Relaxed structures: amorphous C90N5Si5 at 3.354 g/cm³

A learned potential made each cell by melting and quenching, and DFT then relaxed it at 0 K.

A cell of the glass, at a fixed density (C88N4Si5), relaxed in r2SCAN+rVV10:
97
Lattice="8.5296 0 0 0 8.5296 0 0 0 8.5296" pbc="T T T"
C 7.909 3.104 0.006
C 8.143 1.608 0.115
C 6.329 0.158 0.195
C 1.06 1.554 0.258
C 5.333 4.802 0.521
C 1.612 7.468 0.538
Si 3.35 2.921 0.649
C 5.182 3.329 0.65
C 3.015 4.74 0.614
C 6.029 7.289 0.557
C 3.186 7.419 0.579
C 7.33 6.447 0.702
C 1.685 0.449 0.947
C 3.205 0.362 0.923
Si 1.306 4.905 1.14
C 6.671 5.107 1.076
C 7.293 0.884 1.158
C 7.407 3.746 1.246
C 4.126 5.281 1.492
C 1.102 6.71 1.703
C 3.894 6.77 1.713
C 6.124 3.053 1.838
C 5.303 7.371 1.857
C 8.193 6.686 2.043
C 6.34 1.601 2.116
C 1.003 1.015 2.219
C 0.015 4.162 2.188
C 3.734 0.425 2.351
C 5.239 0.316 2.456
C 8.144 0.574 2.512
C 6.524 5.313 2.518
C 1.423 2.237 2.705
C 2.844 2.711 2.657
C 7.93 5.405 2.85
C 3.176 7.378 2.917
C 5.886 4.059 3.027
C 5.846 6.537 2.998
C 1.731 7.154 2.969
C 4.385 4.712 3.056
C 0.548 3.24 3.236
C 7.99 7.718 3.161
C 3.339 1.467 3.258
C 7.364 1.556 3.417
C 3.193 3.961 3.629
C 5.594 0.118 3.912
C 4.81 5.956 3.887
C 0.775 7.461 3.945
C 6.615 7.466 3.922
C 7.994 2.756 4.077
C 3.783 7.059 4.24
C 7.03 3.942 4.326
Si 1.39 4.53 4.328
C 8.08 5.148 4.308
C 6.444 1.137 4.414
C 3.405 1.038 4.528
C 4.374 8.411 4.712
C 3.55 3.631 5.202
C 5.552 5.644 5.154
C 6.567 6.82 5.367
C 0.711 6.956 5.368
C 0.14 2.469 5.479
C 6.172 4.299 5.495
C 7.933 6.11 5.479
C 3.088 6.665 5.513
C 1.029 1.254 5.592
N 6.297 1.725 5.569
N 1.831 6.016 5.579
C 2.577 1.446 5.727
C 2.514 2.932 5.938
C 1.146 3.548 5.866
Si 4.998 2.875 6.011
C 4.597 8.365 6.168
Si 4.128 5.174 6.26
C 7.447 2.183 6.36
C 0.428 0.459 6.493
C 3.415 7.636 6.641
C 0.805 7.714 6.611
C 5.932 7.687 6.643
C 3.411 0.654 6.864
C 6.707 4.556 6.903
C 7.973 5.356 6.856
C 0.765 4.499 6.98
C 1.723 5.657 7.091
C 7.816 0.989 7.214
C 6.942 3.158 7.424
N 6.883 8.493 7.445
C 5.503 5.231 7.61
C 3.044 5.462 7.738
C 5.352 6.735 7.798
C 0.981 6.873 7.785
C 5.604 2.586 7.903
C 3.75 6.875 7.869
C 8.146 6.346 7.986
C 3.809 1.159 8.34
C 0.71 3.757 8.257
C 5.272 1.201 8.37
N 1.669 2.664 8.446

A cell of the glass, at a fixed density (C91N6Si5), relaxed in r2SCAN+rVV10:
102
Lattice="8.6725 0 0 0 8.6725 0 0 0 8.6725" pbc="T T T"
C 0.361 1.748 0.06
C 1.852 4.623 0.219
C 7.549 1.948 0.283
C 6.741 6.85 0.271
C 4.508 3.006 0.373
C 6.209 4.196 0.634
C 7.677 8.036 0.599
C 7.514 3.377 0.703
C 7.15 5.43 0.663
C 4.495 8.018 0.698
C 4.65 0.808 0.925
C 3.173 2.673 0.906
C 7.173 0.857 1.2
C 4.441 5.97 1.238
C 5.553 7.05 1.186
C 3.267 1.353 1.27
C 2.161 3.691 1.377
C 0.868 1.408 1.481
C 2.135 0.588 1.567
C 5.237 3.621 1.604
C 3.518 7.223 1.714
C 2.168 7.854 1.686
C 5.787 1.138 1.915
C 0.983 7.175 1.945
C 8.368 7.891 1.908
C 8.165 3.499 2.013
C 8.349 0.723 2.115
C 0.943 2.91 2.076
C 4.483 4.811 2.238
N 0.825 5.932 2.33
Si 7.716 5.327 2.498
C 5.805 2.595 2.579
C 2.959 4.459 2.631
C 6.03 7.446 2.592
N 7.458 7.214 2.838
C 5.715 0.167 3.012
C 7.303 2.759 3.003
C 1.712 5.328 3.249
C 7.906 1.396 3.335
C 5.6 5.199 3.275
C 3.902 7.362 3.422
N 4.315 0.068 3.52
C 1.238 2.868 3.589
C 5.275 6.651 3.625
Si 3.149 2.898 3.792
C 5.06 2.942 3.902
C 6.897 0.484 3.972
C 0.94 4.327 4.097
C 0.368 1.762 4.243
C 8.157 4.771 4.192
C 7.761 7.858 4.178
C 3.685 1.129 4.291
C 7.348 3.535 4.315
C 5.87 4.126 4.392
C 0.622 7.978 4.407
C 1.168 0.531 4.622
C 1.46 6.768 4.695
C 2.981 6.959 4.814
C 4.944 1.87 4.899
C 5.67 6.978 5.033
C 2.534 0.646 5.232
C 6.134 0.976 5.151
C 8.171 2.464 5.244
C 7.194 7.024 5.251
C 3.572 5.688 5.358
C 7.944 5.733 5.409
C 1.4 4.584 5.533
C 2.86 4.564 5.616
N 3.171 3.182 5.723
C 5.735 4.686 5.829
C 0.749 5.916 5.826
C 3.163 8.103 5.837
C 5.625 8.367 5.791
C 4.905 5.938 5.903
C 7.171 1.682 5.989
C 4.452 2.567 6.15
N 7.053 5.114 6.406
Si 0.449 3.373 6.481
C 6.798 7.874 6.563
C 4.45 8.666 6.608
C 5.367 3.575 6.76
C 7.448 0.52 7.021
Si 2.414 1.494 6.958
C 6.64 2.795 6.95
C 4.224 1.426 7.152
C 7.583 4.027 7.154
C 2.754 7.655 7.274
C 0.81 6.243 7.402
C 4.907 6.427 7.403
C 2.221 6.394 7.587
C 6.332 6.817 7.551
N 1.855 8.67 7.69
C 1.097 2.357 7.774
C 4.193 7.732 7.793
Si 0.206 8.261 7.829
C 6.556 1.675 7.937
C 5.051 4.106 8.207
C 0.668 5.027 8.328
C 2.855 5.419 8.25
C 5.04 1.652 8.418
C 4.317 5.434 8.412
C 8.025 4.507 8.516

A cell of the glass, at a fixed density (C88N4Si5), relaxed in r2SCAN+rVV10:
97
Lattice="8.5296 0 0 0 8.5296 0 0 0 8.5296" pbc="T T T"
C 0.841 3.836 0.144
C 0.859 2.28 0.179
C 3.287 4.016 0.226
C 5.662 4.158 0.207
C 2.636 0.479 0.335
C 0.474 7.686 0.402
C 7.016 2.146 0.462
C 2.277 1.912 0.694
C 3.545 6.828 0.724
C 6.404 8.471 0.728
C 5.8 1.381 0.841
C 2.028 4.445 0.836
C 6.891 3.623 0.923
C 8.262 4.218 0.999
C 8.026 0.142 1.125
C 8.267 1.672 1.11
N 8.102 5.61 1.091
C 4.426 4.076 1.189
C 2.356 5.929 1.199
C 4.946 6.39 1.201
C 1.509 7.171 1.505
C 2.883 8.01 1.456
C 5.828 7.542 1.88
C 4.509 5.247 2.092
C 2.672 2.476 2.188
C 4.115 2.989 2.247
C 1.924 3.876 2.251
C 0.397 3.741 2.399
C 8.071 6.061 2.414
C 2.919 5.418 2.498
Si 5.393 1.708 2.649
C 8.311 2.228 2.567
C 8.178 8.252 2.586
C 6.715 3.968 2.707
C 0.634 7.092 2.677
C 7.058 7.17 2.79
C 3.542 8.504 2.833
C 5.104 8.46 2.934
C 2.627 1.274 3.077
C 8.073 4.721 3.148
C 6.969 2.575 3.212
C 5.431 4.643 3.164
C 0.134 0.993 3.44
C 4.407 3.643 3.648
C 1.556 0.777 3.72
C 2.642 6.221 3.712
C 1.296 6.861 3.969
C 3.207 7.612 4.063
C 6.689 7.066 4.235
C 4.694 2.379 4.444
C 5.574 8.059 4.393
C 1.854 8.151 4.537
C 8.502 4.838 4.629
C 7.957 1.064 4.742
C 7.151 2.322 4.726
Si 3.405 4.904 4.657
Si 5.884 5.526 4.668
C 0.528 6.225 4.988
C 0.865 3.575 5.064
C 4.308 7.465 5.069
C 5.823 2.001 5.379
C 7.815 7.065 5.353
N 2.219 3.895 5.458
C 7.235 4.792 5.525
C 5.682 0.563 5.628
C 7.922 0.006 5.739
Si 3.44 2.518 5.714
C 4.48 6.046 5.695
C 7.354 3.418 5.936
C 4.366 0.005 6.082
Si 1.369 0.516 6.288
C 0.233 3.268 6.402
C 3.218 0.944 6.488
C 7.449 6.012 6.487
C 1.454 6.154 6.489
C 6.36 2.659 6.693
N 4.282 3.675 6.672
C 2.114 4.754 6.697
C 6.821 0.335 6.767
C 0.33 1.971 7.231
C 0.761 4.336 7.315
C 0.185 5.746 7.257
C 4.349 5.822 7.25
C 2.228 7.155 7.258
C 7.282 1.713 7.435
C 3.48 4.621 7.387
C 4.603 8.097 7.485
C 5.275 3.138 7.562
C 6.717 6.514 7.774
C 3.645 6.987 7.76
C 6.161 7.937 7.814
C 3.827 0.759 7.894
C 1.552 8.187 8.003
C 5.565 5.671 8.348
C 4.584 1.937 8.375
N 3.243 2.63 8.488
C 8.171 6.438 8.495

A cell of the glass, at a fixed density (C91N6Si5), relaxed in r2SCAN+rVV10:
102
Lattice="8.6725 0 0 0 8.6725 0 0 0 8.6725" pbc="T T T"
C 1.705 2.725 0.23
C 4.752 6.893 0.203
C 6.207 6.975 0.251
C 7.405 1.053 0.395
C 4.053 5.541 0.38
C 4.926 3.22 0.545
Si 7.957 5.054 0.509
C 2.296 0.491 0.598
C 8.426 0.163 0.931
C 7.337 2.365 0.877
Si 2.416 6.5 0.969
C 4.057 0.356 1.051
C 4.676 4.515 1.213
C 6.749 6.319 1.403
C 4.029 7.548 1.382
C 5.792 2.404 1.492
C 1.135 0.783 1.553
C 1.141 2.366 1.607
C 8.367 2.752 1.919
C 5.797 5.278 1.989
C 4.977 1.121 2.063
C 8.143 4.258 2.203
C 7.507 8.407 2.283
C 3.959 4.312 2.549
C 1.435 7.182 2.622
C 7.525 6.952 2.661
C 5.962 0.152 2.791
C 6.692 4.426 2.78
C 4.114 6.917 2.81
C 1.14 0.058 2.909
C 6.015 3.102 2.864
C 1.849 2.745 2.957
C 4.685 5.532 3.018
C 8.368 0.446 3.246
C 8.217 2.013 3.202
Si 2.279 4.604 3.184
C 0.428 4.928 3.171
C 0.228 6.446 3.231
N 2.804 1.699 3.375
C 4.193 1.761 3.392
C 4.611 3.195 3.418
C 2.634 6.666 3.369
C 5.205 7.654 3.573
C 6.842 2.243 3.749
C 6.614 6.799 3.928
C 2.049 0.686 4.04
C 6.333 0.92 4.04
C 0.676 2.645 3.971
C 6.576 5.151 4.155
C 0.221 4.071 4.46
C 5.105 5.181 4.502
C 7.669 0.257 4.557
C 4.953 1.025 4.707
N 2.43 6.978 4.773
C 4.609 3.683 4.89
C 4.443 8.333 4.858
C 1.183 1.66 4.956
C 7.462 4.216 4.975
C 2.86 8.362 4.983
C 6.879 2.852 5.091
C 7.262 7.584 5.079
C 2.453 4.685 5.166
Si 0.291 6.953 5.215
C 8.66 0.956 5.606
N 5.587 2.995 5.717
C 3.201 3.54 5.662
C 1.037 4.494 5.686
C 3.054 5.975 5.651
C 4.661 6.066 5.671
C 2.077 2.383 6.014
C 5.177 1.663 6.089
C 4.975 7.571 6.107
C 7.63 1.95 6.175
C 6.425 7.972 6.315
C 7.605 4.574 6.361
C 0.102 5.516 6.389
C 0.734 8.464 6.366
C 2.305 8.64 6.418
C 6.454 0.978 6.641
C 1.087 3.38 6.704
C 5.137 5.356 6.859
C 2.685 1.367 6.978
C 8.207 3.142 7.017
C 6.357 4.844 7.13
C 2.751 6.096 7.148
C 4.206 1.588 7.324
N 3.392 3.842 7.417
C 2.849 7.629 7.436
C 4.332 7.794 7.623
C 3.91 5.195 7.655
C 6.882 7.763 7.829
C 1.877 3.895 7.939
C 0.331 5.888 7.869
Si 0.123 7.762 8.043
C 6.379 0.517 8.135
C 4.256 2.864 8.088
C 1.697 5.436 8.134
C 4.727 0.465 8.259
C 2.118 1.575 8.329
C 7.658 3.334 8.387
N 6.579 4.275 8.356
N 2.026 7.9 8.609

A cell of the glass, at a fixed density (C88N4Si5), relaxed in r2SCAN+rVV10:
97
Lattice="8.5296 0 0 0 8.5296 0 0 0 8.5296" pbc="T T T"
C 2.075 2.667 0.122
C 6.005 3.979 0.238
C 5.188 5.195 0.227
C 7.206 7.663 0.159
C 5.711 7.652 0.325
C 3.733 4.659 0.435
C 5.976 1.644 0.45
C 7.593 1.668 0.543
C 7.515 4.285 0.532
Si 3.39 0.055 0.714
N 0.911 8.409 0.756
C 5.229 0.409 0.944
C 7.971 0.209 0.953
C 2.872 1.774 1.197
C 5.501 2.937 1.164
C 8.12 3.011 1.202
C 5.605 6.362 1.188
C 1.136 3.062 1.282
C 1.078 5.614 1.263
C 7.253 6.622 1.367
C 8.07 5.375 1.46
C 4.036 2.7 1.795
C 3.379 4.194 1.849
C 1.743 4.326 1.911
C 1.609 1.855 1.969
C 3.347 7.513 2.229
C 4.554 6.404 2.316
C 7.597 7.994 2.251
C 5.258 0.58 2.446
Si 1.578 7.034 2.467
C 6.072 3.13 2.586
C 7.638 3.224 2.635
C 5.103 1.994 2.885
C 8.127 4.746 2.854
C 4.123 5.026 2.895
C 6.313 8.2 3.047
C 0.983 1.232 3.116
C 0.301 8.339 3.149
C 1.074 4.558 3.226
C 4.156 8.337 3.261
C 5.181 7.201 3.391
C 5.381 4.223 3.503
C 8.494 2.384 3.62
N 7.58 5.631 3.814
C 1.72 5.737 3.893
C 1.019 3.382 4.147
C 3.195 5.148 4.174
C 2.187 1.261 4.33
C 4.92 1.862 4.332
C 2.313 2.758 4.34
C 6.298 5.207 4.304
C 3.765 0.751 4.418
N 6.699 8.468 4.44
C 3.292 3.638 4.549
C 8.169 8.29 4.49
C 5.407 6.422 4.622
C 4.712 3.293 4.733
C 7.686 2.07 4.865
Si 0.21 6.537 4.934
C 6.277 1.347 4.976
C 4.062 5.916 5.213
C 8.436 0.849 5.479
C 0.643 3.83 5.465
C 6.165 7.404 5.455
C 1.384 0.707 5.585
C 6.596 4.517 5.58
C 7.756 3.404 5.667
C 3.956 0.236 5.842
N 1.467 7.687 5.943
C 5.352 3.877 6.029
Si 3.098 7.242 6.083
C 7.362 6.769 6.256
C 1.472 4.461 6.417
C 4.405 5.007 6.384
C 5.314 8.239 6.375
C 6.165 0.961 6.512
C 3.374 1.296 6.743
C 1.951 1.383 6.706
C 7.681 0.676 6.805
C 6.83 5.479 6.79
C 3.001 4.592 6.971
C 7.551 3.183 7.091
C 6.052 3.257 7.333
C 7.797 7.739 7.327
C 5.362 5.773 7.364
C 5.539 1.932 7.546
C 4.076 2.18 7.457
C 0.747 4.949 7.472
C 5.001 7.261 7.582
C 1.221 1.933 7.676
C 8.199 1.865 7.672
C 7.891 4.554 7.651
Si 1.001 7.549 7.79
C 3.459 7.121 7.874
C 3.269 3.45 7.984
C 2.905 5.665 8.148
C 1.44 5.822 8.385

A cell of the glass, at a fixed density (C91N6Si5), relaxed in r2SCAN+rVV10:
102
Lattice="8.6725 0 0 0 8.6725 0 0 0 8.6725" pbc="T T T"
C 2.982 0.386 0.208
C 0.081 3.119 0.194
N 8.314 7.154 0.314
C 0.988 1.731 0.418
Si 4.246 5.892 0.392
C 8.33 1.056 0.524
C 1.428 5.7 0.484
C 5.736 3.83 0.628
C 3.441 3.28 0.676
C 2.452 6.713 0.707
C 6.552 8.394 0.688
C 6.932 4.762 0.866
C 4.225 0.105 0.983
C 5.855 2.332 1.045
C 2.108 1.199 1.245
C 4.352 4.27 1.178
C 8.271 4.067 1.251
C 0.73 5.031 1.456
C 4.61 1.515 1.588
C 3.181 2.217 1.598
C 7.814 1.09 1.981
C 6.58 5.644 2.049
Si 7.828 6.993 1.997
C 6.774 8.624 2.005
C 2.599 7.047 2.095
C 5.151 6.1 2.233
C 6.902 2.311 2.259
C 3.682 8.011 2.365
C 7.75 3.51 2.573
C 4.495 4.71 2.644
C 1.716 0.958 2.757
C 0.967 5.329 2.856
C 0.21 0.71 2.97
C 2.697 2.348 2.989
C 4.958 1.35 3.053
C 2.309 5.964 3.059
C 4.84 7.358 3.099
C 5.797 8.606 3.114
C 6.865 4.621 3.194
C 2.974 0.239 3.446
C 5.912 2.411 3.434
C 3.265 4.87 3.521
C 8.598 6.264 3.514
N 0.041 3.11 3.55
C 5.544 3.979 3.575
C 3.677 1.504 3.816
C 2.383 3.564 3.755
C 1.028 4.163 3.774
C 8.169 0.184 4.02
C 1.973 7.03 3.986
C 7.59 5.417 4.157
C 6.75 8.605 4.237
C 0.689 6.976 4.567
C 4.276 7.038 4.557
C 2.977 7.858 4.575
C 8.563 2.402 4.75
C 3.84 5.415 4.804
C 5.041 4.385 5.006
C 0.162 8.265 5.143
Si 5.99 1.717 5.171
C 2.327 2.889 5.152
C 0.8 4.654 5.212
C 1.163 1.947 5.28
C 3.571 2.106 5.289
C 6.999 5.987 5.312
C 6.57 7.53 5.256
C 1.243 0.454 5.643
N 7.582 2.194 5.666
C 4.696 3.07 5.731
C 0.671 6.034 5.751
C 5.132 7.506 5.756
C 2.578 8.502 5.919
C 1.938 4.029 5.989
C 5.975 5.169 5.99
C 2.931 5.239 6.116
C 7.733 7.843 6.154
C 4.994 0.381 6.262
C 3.567 0.931 6.343
C 8.015 6.373 6.393
C 0.815 1.4 6.64
C 1.832 6.167 6.729
C 5.073 6.262 6.736
C 8.063 1.517 6.886
N 6.645 4.395 7.039
C 2.318 7.515 7.063
C 7.388 0.154 7.193
C 4.444 3.615 7.157
C 3.965 5.188 7.188
C 5.869 0.577 7.502
C 3.063 1.437 7.721
C 1.62 1.802 7.726
Si 1.42 3.657 7.688
C 5.779 3.527 7.798
N 1.313 5.377 7.855
C 3.556 2.848 8.05
Si 7.262 5.823 8.037
C 5.562 6.734 8.085
C 6.243 2.074 8.233
C 7.745 2.106 8.249
N 2.448 7.802 8.348
C 5.381 8.213 8.633
C 7.807 8.459 8.61
